Relaxed point defects in RbKSn2O3 (P213)

Each is one defect in a periodic cell, named by the atoms that it adds and removes. Nearby atoms may have rearranged, and its site needn't be the most stable one. Unless it was free, the lattice is the bulk crystal's, which may come from another functional.

O in place of one K atom (K7O25Rb8Sn16, charge +1), loosely relaxed in r2SCAN+rVV10:
56
Lattice="8.44 8.44 0 8.44 0 -8.44 0 8.44 -8.44" pbc="T T T"
O 8.465 8.445 -14.923
Rb 10.581 10.512 -14.91
Rb 14.668 14.58 -14.531
O 8.769 6.344 -12.82
Sn 8.57 8.354 -12.844
O 10.604 8.657 -12.718
Sn 8.476 4.37 -12.585
O 12.804 14.95 -12.106
O 14.939 12.993 -12.037
O 4.163 9.313 -11.004
Sn 5.355 5.477 -10.705
Rb 14.645 10.47 -10.679
Rb 10.325 14.566 -10.721
Rb 10.615 6.334 -10.582
O 12.758 8.313 -10.594
Rb 6.581 10.617 -10.642
K 10.725 10.449 -10.529
O 12.309 12.635 -10.256
O 5.07 6.894 -9.203
Sn 4.061 8.584 -9.193
O 6.257 4.413 -8.974
O 8.423 2.071 -8.714
Sn 8.344 4.139 -8.619
O 2.205 8.249 -8.601
O 8.64 10.602 -8.572
Sn 12.659 8.321 -8.528
Sn 8.57 8.529 -8.486
Sn 4.382 12.368 -8.541
O 6.38 12.717 -8.516
O 10.616 8.25 -8.362
O 12.843 10.358 -8.333
Sn 12.708 12.379 -8.263
O 4.585 10.229 -8.228
Sn 8.403 12.604 -8.175
O 8.353 4.248 -6.585
Rb 6.244 6.35 -6.581
K 6.474 1.99 -6.453
O 8.276 8.393 -6.453
K 10.368 6.331 -6.381
K 2.134 6.421 -6.37
K 6.437 10.467 -6.332
Rb 10.48 10.453 -6.337
O 8.204 12.429 -6.139
Sn 8.259 4.249 -4.538
O 6.24 3.988 -4.446
O 4.169 6.24 -4.399
Sn 8.435 8.302 -4.411
Sn 12.54 8.393 -4.37
O 8.244 6.274 -4.272
O 10.49 8.303 -4.348
Sn 4.215 4.186 -4.188
Sn 4.177 8.28 -4.2
K 1.911 2.153 -2.327
K 6.229 6.166 -2.235
O 4.19 4.167 -2.102
Sn 0.082 0.014 -0.068

O in place of one K atom (K7O25Rb8Sn16, charge -1), loosely relaxed in r2SCAN+rVV10:
56
Lattice="8.44 8.44 0 8.44 0 -8.44 0 8.44 -8.44" pbc="T T T"
O 8.38 8.473 -14.816
Rb 10.639 10.53 -14.832
Rb 14.768 14.73 -14.766
Sn 8.511 8.391 -12.765
Sn 8.474 4.33 -12.708
O 8.527 6.351 -12.68
O 10.561 8.582 -12.655
O 12.618 14.807 -12.737
Sn 12.601 8.361 -12.596
O 14.852 12.67 -12.507
Sn 13.608 13.733 -11.389
O 4.12 8.793 -10.674
Rb 10.531 6.349 -10.564
O 12.744 8.288 -10.55
Rb 6.341 10.585 -10.582
O 12.471 12.282 -10.635
Rb 10.51 14.764 -10.623
K 10.633 10.422 -10.469
Rb 14.732 10.418 -10.541
O 5.079 6.182 -9.649
Sn 4.283 8.442 -8.661
O 8.665 2.086 -8.617
O 8.49 10.585 -8.593
Sn 4.314 12.607 -8.561
Sn 8.355 4.119 -8.456
Sn 12.576 8.435 -8.487
Sn 12.754 12.599 -8.545
O 6.369 12.826 -8.547
O 6.343 3.9 -8.395
O 2.201 8.212 -8.425
O 10.523 8.257 -8.389
Sn 0.164 8.486 -8.416
Sn 8.472 8.517 -8.421
O 12.622 10.453 -8.353
O 4.288 10.593 -8.352
Sn 8.403 12.623 -8.373
K 6.379 2.083 -6.453
Rb 6.317 6.286 -6.543
O 8.622 4.248 -6.405
O 8.229 8.502 -6.376
K 6.364 10.64 -6.421
Rb 10.514 10.55 -6.42
K 2.081 6.412 -6.321
K 10.493 6.375 -6.278
O 8.419 12.614 -6.31
O 6.294 4.09 -4.386
Sn 8.337 4.286 -4.384
O 4.206 6.329 -4.435
Sn 8.473 8.384 -4.354
O 10.526 8.484 -4.377
Sn 4.256 4.283 -4.227
O 8.356 6.336 -4.186
Sn 12.57 8.464 -4.213
O 4.142 4.252 -2.173
K 6.246 6.244 -2.239
K 2.181 2.118 -2.077

O in place of one K atom (K7O25Rb8Sn16, charge -3), loosely relaxed in r2SCAN+rVV10:
56
Lattice="8.44 8.44 0 8.44 0 -8.44 0 8.44 -8.44" pbc="T T T"
Sn 8.609 8.551 -16.748
O 8.315 8.591 -14.732
Rb 10.637 10.624 -14.688
Rb 14.786 14.748 -14.717
O 12.612 15.118 -13.046
O 8.58 6.331 -12.754
O 14.779 12.53 -12.761
Sn 8.503 8.356 -12.703
Sn 16.789 12.742 -12.714
Sn 12.615 8.365 -12.556
O 10.564 8.55 -12.627
Sn 12.81 13.042 -12.192
O 12.563 11.584 -10.66
Rb 10.528 6.307 -10.584
O 4.047 8.821 -10.578
Rb 6.324 10.58 -10.556
Rb 10.54 14.977 -10.608
O 12.778 8.185 -10.535
Rb 14.872 10.376 -10.467
K 10.513 10.248 -10.416
O 13.14 14.083 -10.429
Sn 12.801 12.659 -8.931
O 8.696 2.14 -8.553
Sn 4.238 8.509 -8.593
O 8.439 10.556 -8.573
Sn 12.601 8.308 -8.454
Sn 4.291 12.611 -8.505
O 6.345 12.804 -8.505
O 6.381 4.061 -8.383
Sn 8.384 4.183 -8.415
O 10.488 8.237 -8.414
Sn 8.445 8.48 -8.391
Sn 8.398 12.611 -8.388
O 2.196 8.275 -8.242
O 12.815 10.252 -8.155
O 4.293 10.579 -8.246
Rb 6.282 6.253 -6.461
Rb 10.602 10.594 -6.485
K 6.361 2.218 -6.436
O 8.587 4.303 -6.351
O 8.233 8.479 -6.356
K 6.365 10.677 -6.366
K 2.099 6.347 -6.28
O 8.55 12.63 -6.348
K 10.523 6.399 -6.226
O 4.206 6.316 -4.411
O 6.308 4.136 -4.274
Sn 8.374 4.317 -4.318
Sn 8.451 8.43 -4.33
O 10.469 8.728 -4.276
Sn 4.137 0.177 -4.178
Sn 4.254 4.268 -4.188
O 8.394 6.368 -4.144
K 6.259 6.218 -2.211
K 2.133 2.178 -2.094
O 4.131 4.212 -2.129

O in place of one K atom (K7O25Rb8Sn16, charge -2, atomic moments summing to 0.7 μB), loosely relaxed in r2SCAN+rVV10:
56
Lattice="8.44 8.44 0 8.44 0 -8.44 0 8.44 -8.44" pbc="T T T"
Rb 10.624 10.518 -14.854
O 8.352 8.491 -14.821
Rb 14.742 14.672 -14.728
O 8.654 6.298 -12.802
Sn 8.508 8.327 -12.774
O 10.558 8.609 -12.655
Sn 12.595 8.35 -12.619
O 14.813 12.615 -12.626
O 12.603 14.804 -12.621
Sn 13.824 13.907 -11.236
Rb 10.521 14.727 -10.653
Rb 10.519 6.324 -10.602
O 12.752 8.263 -10.576
O 4.17 8.794 -10.641
Rb 14.701 10.482 -10.56
Rb 6.325 10.58 -10.571
O 12.602 12.391 -10.596
K 10.723 10.468 -10.486
O 4.674 6.252 -9.355
O 8.523 10.564 -8.653
O 8.604 2.085 -8.623
Sn 4.281 8.369 -8.633
O 6.373 12.821 -8.56
Sn 8.335 4.129 -8.459
Sn 12.597 8.386 -8.507
Sn 12.706 12.628 -8.524
O 2.176 8.211 -8.442
O 10.53 8.225 -8.408
Sn 0.142 8.479 -8.42
Sn 8.483 8.505 -8.424
O 12.677 10.392 -8.375
O 4.224 10.662 -8.36
Sn 8.41 12.604 -8.402
O 6.319 4.007 -8.344
K 6.359 2.086 -6.479
Rb 6.313 6.305 -6.531
O 8.645 4.261 -6.412
K 2.086 6.366 -6.363
O 8.262 8.518 -6.374
Rb 10.549 10.518 -6.433
K 6.328 10.65 -6.446
O 8.464 12.56 -6.359
K 10.523 6.383 -6.243
O 4.197 6.32 -4.473
O 6.307 4.09 -4.389
Sn 8.346 4.286 -4.391
Sn 8.473 8.394 -4.346
O 10.521 8.509 -4.331
Sn 8.415 12.712 -4.302
Sn 4.263 4.276 -4.239
O 8.352 6.337 -4.208
Sn 12.58 8.43 -4.179
K 6.252 6.237 -2.255
O 4.147 4.277 -2.192
K 2.207 2.097 -2.04
Sn 4.301 4.212 -0.131

O in place of one Sn atom (K8O25Rb8Sn15, charge -2), loosely relaxed in r2SCAN+rVV10:
56
Lattice="8.44 8.44 0 8.44 0 -8.44 0 8.44 -8.44" pbc="T T T"
Sn 8.502 8.467 -16.8
O 8.344 8.443 -14.758
Rb 10.586 10.582 -14.725
Rb 14.806 14.449 -14.672
O 12.727 15.462 -13.424
O 12.208 14.149 -12.974
O 15.144 12.255 -12.753
Sn 8.471 8.315 -12.709
O 8.49 6.293 -12.579
Sn 12.58 8.366 -12.571
O 10.53 8.556 -12.618
K 5.708 5.741 -11.182
Rb 10.68 14.656 -10.69
Rb 14.582 10.685 -10.576
Rb 10.559 6.311 -10.544
O 4.311 8.301 -10.53
O 12.745 8.417 -10.534
Rb 6.372 10.516 -10.506
K 10.692 10.456 -10.454
O 12.321 12.476 -10.177
O 8.545 10.522 -8.588
O 8.48 2.081 -8.518
Sn 4.167 8.422 -8.492
Sn 12.657 8.373 -8.455
Sn 4.329 12.539 -8.52
Sn 8.458 12.585 -8.453
O 6.382 12.681 -8.512
Sn 8.368 4.143 -8.379
O 6.353 4.276 -8.414
O 2.117 8.305 -8.372
O 10.583 8.272 -8.369
Sn 4.275 4.038 -8.263
Sn 8.536 8.48 -8.339
O 4.252 10.483 -8.334
O 12.801 10.369 -8.075
K 6.47 2.136 -6.359
Rb 10.526 10.489 -6.354
K 6.435 10.652 -6.369
O 8.75 12.709 -6.447
O 8.564 4.234 -6.323
Rb 6.346 6.304 -6.331
K 10.451 6.407 -6.254
O 8.34 8.503 -6.283
K 2.068 6.4 -6.248
Sn 0.18 4.209 -4.336
Sn 8.366 4.29 -4.282
O 4.229 6.326 -4.287
O 6.322 4.099 -4.239
Sn 4.257 4.252 -4.182
Sn 8.388 8.403 -4.218
O 8.365 6.339 -4.105
Sn 4.014 0.36 -4.047
O 10.401 8.703 -3.993
K 6.236 6.229 -2.183
O 4.125 4.141 -2.117
K 2.104 2.089 -1.91

O in place of one Sn atom (K8O25Rb8Sn15, charge -4), loosely relaxed in r2SCAN+rVV10:
56
Lattice="8.44 8.44 0 8.44 0 -8.44 0 8.44 -8.44" pbc="T T T"
Rb 10.298 10.312 -15.047
Rb 14.977 14.944 -14.839
O 8.24 8.569 -14.281
O 12.676 14.722 -12.807
O 14.805 12.491 -12.688
Sn 12.627 8.352 -12.567
O 10.617 8.571 -12.602
Sn 12.753 12.668 -12.631
Sn 12.686 16.784 -12.629
O 8.464 6.248 -12.365
Sn 8.552 8.369 -12.377
K 6.259 6.219 -10.643
O 4.465 8.37 -10.596
O 12.709 8.363 -10.552
O 12.563 12.629 -10.587
Rb 10.671 6.361 -10.493
Rb 6.317 10.603 -10.536
Rb 10.587 14.83 -10.505
Rb 14.959 10.47 -10.387
K 10.717 10.327 -10.339
O 8.74 2.696 -8.826
O 14.888 8.244 -8.662
O 6.307 4.463 -8.466
O 10.271 8.321 -8.519
Sn 4.349 8.416 -8.484
Sn 12.913 8.371 -8.46
O 8.451 10.641 -8.516
Sn 12.742 12.547 -8.521
Sn 4.284 12.55 -8.494
O 6.326 12.786 -8.451
Sn 8.412 4.565 -8.38
O 2.404 8.164 -8.413
Sn 8.322 8.53 -8.379
O 12.762 10.511 -8.363
Sn 8.381 12.66 -8.398
O 4.361 10.515 -8.314
K 6.823 1.918 -6.969
Rb 10.592 10.43 -6.473
K 10.536 6.538 -6.363
K 6.417 10.644 -6.403
O 8.583 12.769 -6.354
O 8.583 4.35 -6.3
K 1.784 6.677 -6.325
Rb 6.339 6.322 -6.245
O 8.268 8.521 -6.249
O 4.145 6.283 -4.364
Sn 8.403 4.304 -4.284
Sn 8.426 12.686 -4.296
Sn 4.292 4.244 -4.164
O 6.35 4.173 -4.181
Sn 8.555 8.406 -4.239
O 10.623 8.521 -4.232
O 8.429 6.362 -4.044
O 4.113 4.143 -2.111
K 6.33 6.348 -2.095
K 2.188 1.79 -1.868

O in place of one Sn atom (K8O25Rb8Sn15, charge -1, atomic moments summing to 0.8 μB), loosely relaxed in r2SCAN+rVV10:
56
Lattice="8.44 8.44 0 8.44 0 -8.44 0 8.44 -8.44" pbc="T T T"
Sn 8.494 8.466 -16.794
O 8.354 8.432 -14.75
Rb 10.586 10.57 -14.724
Rb 14.827 14.451 -14.668
O 12.732 15.527 -13.479
O 12.239 14.242 -12.972
Sn 8.491 8.311 -12.702
O 15.181 12.25 -12.73
O 8.504 6.287 -12.577
Sn 12.589 8.335 -12.559
O 10.55 8.556 -12.622
K 5.745 5.751 -11.148
Rb 10.659 14.668 -10.681
Rb 14.588 10.671 -10.568
Rb 10.551 6.304 -10.531
O 4.316 8.305 -10.544
O 12.757 8.392 -10.521
Rb 6.381 10.502 -10.513
K 10.685 10.452 -10.46
O 12.306 12.502 -10.135
O 8.537 10.518 -8.592
O 8.459 2.081 -8.509
Sn 4.154 8.432 -8.505
Sn 4.326 12.533 -8.539
Sn 8.448 12.578 -8.472
O 6.373 12.681 -8.508
Sn 8.363 4.136 -8.37
O 6.347 4.289 -8.399
O 2.108 8.31 -8.393
O 10.575 8.271 -8.378
Sn 12.642 8.352 -8.449
Sn 8.525 8.476 -8.343
O 4.249 10.487 -8.331
Sn 4.305 3.99 -8.236
O 12.82 10.345 -8.054
O 8.765 12.725 -6.47
Rb 10.501 10.469 -6.371
K 6.434 10.653 -6.366
K 6.493 2.102 -6.336
O 8.578 4.239 -6.322
Rb 6.349 6.324 -6.334
K 2.074 6.418 -6.272
K 10.426 6.42 -6.254
O 8.33 8.502 -6.286
Sn 0.208 4.227 -4.37
Sn 8.359 4.303 -4.283
O 4.209 6.294 -4.309
O 6.316 4.07 -4.249
Sn 4.267 4.238 -4.186
Sn 8.377 8.407 -4.224
O 8.35 6.347 -4.101
Sn 3.986 0.405 -4.035
O 10.39 8.712 -3.994
K 6.242 6.225 -2.173
O 4.102 4.116 -2.139
K 2.077 2.089 -1.897

O in place of one Sn atom (K8O25Rb8Sn15, charge -3, atomic moments summing to 0.7 μB), loosely relaxed in r2SCAN+rVV10:
56
Lattice="8.44 8.44 0 8.44 0 -8.44 0 8.44 -8.44" pbc="T T T"
Rb 10.299 10.288 -15.065
Rb 14.921 14.891 -14.83
O 8.23 8.518 -14.347
O 12.673 14.723 -12.812
O 14.799 12.475 -12.672
Sn 12.601 8.363 -12.611
O 10.595 8.568 -12.624
Sn 12.751 12.669 -12.623
Sn 12.672 16.787 -12.647
O 8.452 6.244 -12.372
Sn 8.525 8.364 -12.433
K 6.277 6.222 -10.647
O 4.5 8.393 -10.628
O 12.665 8.44 -10.585
O 12.556 12.64 -10.576
Rb 10.646 6.334 -10.541
K 10.669 10.455 -10.474
Rb 6.354 10.6 -10.543
Rb 10.598 14.85 -10.506
Rb 14.927 10.477 -10.382
O 8.698 2.627 -8.816
O 6.306 4.436 -8.469
O 14.643 8.191 -8.532
Sn 4.424 8.438 -8.516
Sn 12.681 8.507 -8.543
O 8.541 10.606 -8.517
Sn 4.32 12.558 -8.492
Sn 12.729 12.605 -8.516
O 6.371 12.757 -8.48
Sn 8.416 4.51 -8.38
O 2.49 8.145 -8.398
O 10.539 8.33 -8.428
Sn 8.503 8.529 -8.363
O 12.665 10.557 -8.351
Sn 8.416 12.644 -8.385
O 4.377 10.53 -8.323
K 6.751 1.909 -6.907
Rb 10.593 10.529 -6.369
K 6.44 10.629 -6.407
O 8.588 4.337 -6.296
Rb 6.351 6.318 -6.252
K 10.533 6.433 -6.266
K 1.793 6.652 -6.339
O 8.355 8.495 -6.28
O 8.579 12.739 -6.342
Sn 8.393 4.299 -4.281
O 4.16 6.297 -4.337
Sn 8.418 12.681 -4.281
O 6.347 4.161 -4.2
Sn 4.298 4.251 -4.156
Sn 8.55 8.403 -4.243
O 10.608 8.519 -4.202
O 8.42 6.362 -4.043
O 4.132 4.167 -2.103
K 6.287 6.358 -2.084
K 2.207 1.803 -1.859

Rb in place of one O atom (K8O23Rb9Sn16, charge +1), loosely relaxed in r2SCAN+rVV10:
56
Lattice="8.44 8.44 0 8.44 0 -8.44 0 8.44 -8.44" pbc="T T T"
O 8.295 8.497 -14.763
Rb 10.491 10.572 -14.772
Rb 14.817 14.824 -14.755
Sn 8.534 8.432 -12.694
O 10.599 8.572 -12.709
O 14.755 12.601 -12.668
Sn 16.803 12.743 -12.723
O 12.579 14.768 -12.738
O 8.423 6.363 -12.566
Sn 12.713 12.731 -12.601
Sn 12.545 16.815 -12.545
K 6.229 6.233 -10.653
Rb 10.613 6.233 -10.659
K 10.77 10.554 -10.656
O 12.717 8.373 -10.562
Rb 6.259 10.601 -10.612
O 12.574 12.592 -10.563
O 4.287 8.403 -10.508
Rb 14.724 10.566 -10.505
Rb 10.69 14.656 -10.394
Sn 8.596 8.515 -9.291
O 8.532 2.121 -8.554
O 6.349 4.253 -8.494
Sn 12.53 8.438 -8.521
Sn 4.217 8.539 -8.455
Sn 12.747 12.518 -8.526
O 6.343 12.783 -8.484
Sn 8.406 4.177 -8.413
O 10.451 8.304 -8.372
Sn 0.138 8.496 -8.382
O 8.272 10.388 -8.422
O 12.659 10.483 -8.358
Sn 8.374 12.465 -8.383
O 2.189 8.293 -8.309
O 4.204 10.596 -8.331
K 6.456 2.123 -6.418
O 8.544 4.405 -6.359
Rb 6.129 6.104 -6.378
K 6.147 10.914 -6.397
K 10.611 6.314 -6.275
Rb 8.108 8.501 -6.299
Rb 10.613 10.588 -6.347
O 8.485 12.571 -6.335
K 1.974 6.414 -6.247
O 4.128 6.279 -4.372
O 6.328 4.136 -4.278
Sn 8.362 4.44 -4.31
Sn 4.273 4.24 -4.176
O 8.257 6.52 -4.184
Sn 4.181 8.328 -4.179
O 10.481 8.547 -4.219
Sn 8.63 8.375 -3.319
K 6.187 6.227 -2.151
O 4.15 4.191 -2.136
K 2.265 2.129 -1.937
Sn 4.29 4.196 -0.1

Rb in place of one O atom (K8O23Rb9Sn16, charge +3), loosely relaxed in r2SCAN+rVV10:
56
Lattice="8.44 8.44 0 8.44 0 -8.44 0 8.44 -8.44" pbc="T T T"
Sn 8.613 8.537 -16.733
Rb 14.744 14.809 -14.758
O 8.285 8.554 -14.7
Rb 10.528 10.581 -14.735
O 8.516 6.227 -12.788
Sn 16.738 12.616 -12.75
Sn 8.61 8.265 -12.711
O 10.623 8.548 -12.657
O 14.693 12.629 -12.688
O 12.493 14.772 -12.727
Sn 12.646 12.738 -12.549
Sn 12.479 16.795 -12.502
K 6.21 6.186 -10.685
Rb 10.631 6.206 -10.712
Rb 6.152 10.599 -10.676
K 10.769 10.581 -10.587
O 4.261 8.339 -10.486
O 12.789 8.362 -10.549
Rb 14.733 10.589 -10.481
O 12.594 12.63 -10.513
Rb 10.677 14.595 -10.29
Sn 8.516 8.445 -9.322
O 8.184 10.334 -8.726
O 10.383 8.421 -8.557
O 8.535 2.118 -8.531
Sn 4.389 4.112 -8.484
O 6.419 4.325 -8.498
Sn 12.515 8.456 -8.541
Sn 4.211 8.58 -8.454
Sn 8.463 4.182 -8.389
O 12.757 10.493 -8.366
O 4.092 10.63 -8.415
O 6.296 12.77 -8.449
O 2.187 8.262 -8.266
Sn 8.305 12.405 -8.341
K 6.461 2.178 -6.417
Rb 6.349 6.268 -6.353
K 5.811 10.988 -6.378
O 8.593 4.367 -6.333
K 2.13 6.342 -6.274
K 10.541 6.343 -6.27
Rb 10.892 10.665 -6.326
O 8.369 12.069 -6.308
Rb 8.18 9.16 -6.216
O 4.257 6.353 -4.398
O 6.361 4.127 -4.313
Sn 8.391 4.318 -4.296
Sn 4.325 4.317 -4.221
Sn 4.233 8.378 -4.153
O 8.361 6.411 -4.099
O 10.371 8.602 -4.102
Sn 8.58 8.203 -3.261
O 4.156 4.236 -2.183
K 6.167 6.171 -2.126
K 2.229 2.181 -2.001
Sn 4.231 4.231 -0.149

Rb in place of one O atom (K8O23Rb9Sn16, charge -1), loosely relaxed in r2SCAN+rVV10:
56
Lattice="8.44 8.44 0 8.44 0 -8.44 0 8.44 -8.44" pbc="T T T"
O 8.424 8.524 -14.754
Rb 10.481 10.538 -14.79
Rb 14.86 14.864 -14.739
O 12.628 14.79 -12.756
Sn 8.423 4.32 -12.703
Sn 8.487 8.457 -12.672
O 10.598 8.571 -12.709
O 14.8 12.667 -12.604
Sn 12.754 12.775 -12.607
O 8.451 6.383 -12.494
Sn 4.212 8.396 -12.538
K 10.895 10.546 -10.788
K 6.303 6.259 -10.602
Rb 10.578 6.266 -10.589
O 12.753 8.34 -10.583
Rb 14.767 10.517 -10.566
Rb 6.324 10.577 -10.551
O 12.577 12.618 -10.582
O 4.32 8.411 -10.483
Rb 10.693 14.705 -10.407
Sn 8.754 8.655 -9.263
O 8.502 2.065 -8.601
O 6.352 4.176 -8.56
Sn 12.737 12.479 -8.556
Sn 12.606 8.413 -8.523
Sn 4.298 12.637 -8.524
O 6.364 12.83 -8.507
Sn 8.417 4.122 -8.429
Sn 0.087 8.435 -8.411
Sn 4.209 8.517 -8.433
O 12.662 10.461 -8.398
Sn 8.405 12.443 -8.353
O 2.177 8.296 -8.342
O 10.579 8.268 -8.255
O 4.253 10.586 -8.29
O 8.193 10.4 -8.106
K 6.493 2.072 -6.429
O 8.464 4.202 -6.359
Rb 6.034 5.842 -6.4
Rb 7.29 8.503 -6.382
K 10.469 6.457 -6.252
Rb 10.501 10.466 -6.304
K 6.167 11.163 -6.347
O 8.506 12.794 -6.332
K 1.938 6.464 -6.233
O 8.208 6.581 -4.503
O 4.079 6.215 -4.365
Sn 8.363 4.51 -4.336
O 10.63 8.527 -4.258
O 6.333 4.127 -4.197
Sn 4.164 8.27 -4.198
Sn 4.26 4.18 -4.133
Sn 8.683 8.45 -3.503
K 6.281 6.271 -2.154
O 4.111 4.159 -2.105
K 2.249 2.038 -1.935

Rb in place of one O atom (K8O23Rb9Sn16, charge +2, atomic moments summing to 0.6 μB), loosely relaxed in r2SCAN+rVV10:
56
Lattice="8.44 8.44 0 8.44 0 -8.44 0 8.44 -8.44" pbc="T T T"
Sn 8.603 8.525 -16.787
O 8.298 8.505 -14.754
Rb 10.517 10.598 -14.759
Rb 14.802 14.815 -14.765
Sn 8.556 8.402 -12.71
O 10.602 8.575 -12.697
O 14.755 12.595 -12.678
Sn 16.8 12.729 -12.738
O 12.576 14.774 -12.732
O 8.43 6.35 -12.588
Sn 12.715 12.733 -12.601
Sn 12.526 16.814 -12.541
K 6.224 6.218 -10.667
Rb 10.613 6.223 -10.661
K 10.792 10.57 -10.668
O 12.722 8.375 -10.565
Rb 6.233 10.616 -10.626
O 12.587 12.596 -10.562
O 4.287 8.405 -10.513
Rb 14.722 10.581 -10.5
Rb 10.712 14.634 -10.372
Sn 8.585 8.535 -9.305
O 8.541 2.129 -8.54
O 6.353 4.257 -8.486
Sn 12.524 8.439 -8.533
Sn 4.226 8.549 -8.466
Sn 12.753 12.518 -8.523
O 6.342 12.783 -8.489
Sn 8.404 4.186 -8.402
O 10.422 8.323 -8.417
O 8.238 10.361 -8.439
O 12.667 10.479 -8.366
Sn 8.364 12.455 -8.391
O 2.196 8.296 -8.309
O 4.193 10.6 -8.34
K 6.436 2.141 -6.415
O 8.545 4.431 -6.352
Rb 6.126 6.117 -6.37
Rb 10.645 10.611 -6.354
K 6.121 10.917 -6.41
K 10.643 6.285 -6.282
K 2.005 6.376 -6.261
Rb 8.155 8.516 -6.275
O 8.486 12.547 -6.347
O 4.129 6.282 -4.372
O 6.323 4.133 -4.291
Sn 8.354 4.428 -4.307
Sn 4.267 4.243 -4.182
Sn 4.191 8.326 -4.177
O 10.436 8.543 -4.166
O 8.245 6.519 -4.141
Sn 8.621 8.32 -3.26
O 4.145 4.197 -2.141
K 6.156 6.205 -2.15
K 2.267 2.156 -1.946
Sn 4.287 4.199 -0.105

Rb in place of one Sn atom (K8O24Rb9Sn15, charge -1), loosely relaxed in r2SCAN+rVV10:
56
Lattice="8.44 8.44 0 8.44 0 -8.44 0 8.44 -8.44" pbc="T T T"
Sn 8.491 8.489 -16.823
Rb 10.458 10.46 -14.858
O 8.336 8.47 -14.771
Rb 14.775 14.687 -14.66
Rb 12.364 12.373 -12.959
O 12.541 15.012 -12.932
O 14.999 12.385 -12.776
Sn 8.477 8.377 -12.71
Sn 12.584 8.399 -12.564
O 10.536 8.611 -12.612
O 8.45 6.349 -12.549
K 5.991 5.996 -10.887
Rb 10.67 14.772 -10.63
Rb 10.555 6.336 -10.548
O 4.328 8.442 -10.523
O 12.76 8.427 -10.527
Rb 6.33 10.555 -10.538
Rb 14.691 10.662 -10.546
K 10.648 10.45 -10.366
O 12.4 12.538 -10.324
O 8.47 2.105 -8.552
O 8.494 10.563 -8.559
Sn 12.635 8.439 -8.465
Sn 4.172 8.482 -8.499
Sn 4.32 12.587 -8.489
O 6.363 12.772 -8.474
Sn 4.274 4.1 -8.374
Sn 8.384 4.171 -8.392
O 6.357 4.328 -8.437
O 2.107 8.329 -8.404
O 10.566 8.32 -8.385
Sn 8.515 8.512 -8.359
Sn 8.428 12.633 -8.437
O 4.266 10.541 -8.267
O 12.757 10.453 -8.183
K 6.42 2.181 -6.378
K 6.519 10.645 -6.429
O 8.684 12.762 -6.424
O 8.609 4.264 -6.336
Rb 6.346 6.333 -6.325
O 8.338 8.494 -6.31
Rb 10.548 10.553 -6.328
K 2.06 6.421 -6.249
K 10.45 6.521 -6.229
Sn 8.387 4.312 -4.293
O 4.218 6.36 -4.294
Sn 8.507 12.708 -4.338
Sn 4.103 0.078 -4.159
O 6.347 4.151 -4.241
Sn 4.284 4.293 -4.153
Sn 8.439 8.419 -4.246
O 8.428 6.353 -4.108
O 10.453 8.697 -4.112
K 6.26 6.273 -2.179
O 4.13 4.198 -2.088
K 2.184 2.064 -2.016

K in place of one O atom (K9O23Rb8Sn16, charge +1, atomic moments summing to 1.1 μB), loosely relaxed in r2SCAN+rVV10:
56
Lattice="8.44 8.44 0 8.44 0 -8.44 0 8.44 -8.44" pbc="T T T"
O 8.346 8.497 -14.781
Rb 10.496 10.586 -14.771
Rb 14.884 14.768 -14.818
O 12.741 14.786 -12.767
Sn 8.458 8.418 -12.732
O 10.519 8.599 -12.653
O 14.818 12.543 -12.666
Sn 16.856 12.753 -12.736
Sn 12.545 8.336 -12.6
Sn 12.8 12.749 -12.584
O 8.42 6.361 -12.533
K 10.866 10.659 -10.781
Rb 6.247 10.581 -10.672
K 6.254 6.291 -10.647
Rb 10.593 6.256 -10.605
O 4.204 8.45 -10.584
O 12.703 8.427 -10.558
Rb 14.731 10.618 -10.465
O 12.633 12.696 -10.544
Rb 10.574 14.681 -10.486
Sn 8.679 8.734 -9.245
Sn 4.142 8.484 -8.534
Sn 12.551 8.49 -8.521
Sn 4.39 12.545 -8.529
Sn 12.698 12.585 -8.497
O 6.426 12.685 -8.527
Sn 8.499 0.14 -8.389
O 8.498 2.213 -8.432
O 6.299 4.301 -8.385
Sn 8.348 4.271 -8.403
O 2.102 8.343 -8.401
O 12.601 10.536 -8.368
O 10.493 8.228 -8.323
O 4.242 10.522 -8.322
Sn 8.422 12.284 -8.319
O 8.233 10.239 -7.921
K 6.386 2.145 -6.418
O 8.597 4.747 -6.394
K 11.038 6.089 -6.379
K 8.681 7.711 -6.432
Rb 6.045 6.265 -6.325
K 1.958 6.454 -6.273
Rb 10.567 10.544 -6.277
K 6.226 10.637 -6.271
O 8.582 12.774 -6.345
O 6.305 4.14 -4.367
Sn 8.329 4.511 -4.355
O 10.459 8.356 -4.401
O 4.074 6.285 -4.322
Sn 4.247 4.245 -4.172
Sn 12.531 8.382 -4.177
O 8.118 6.548 -4.033
Sn 8.576 8.507 -3.541
O 4.18 4.167 -2.124
K 6.166 6.251 -2.113
K 2.234 2.152 -1.906
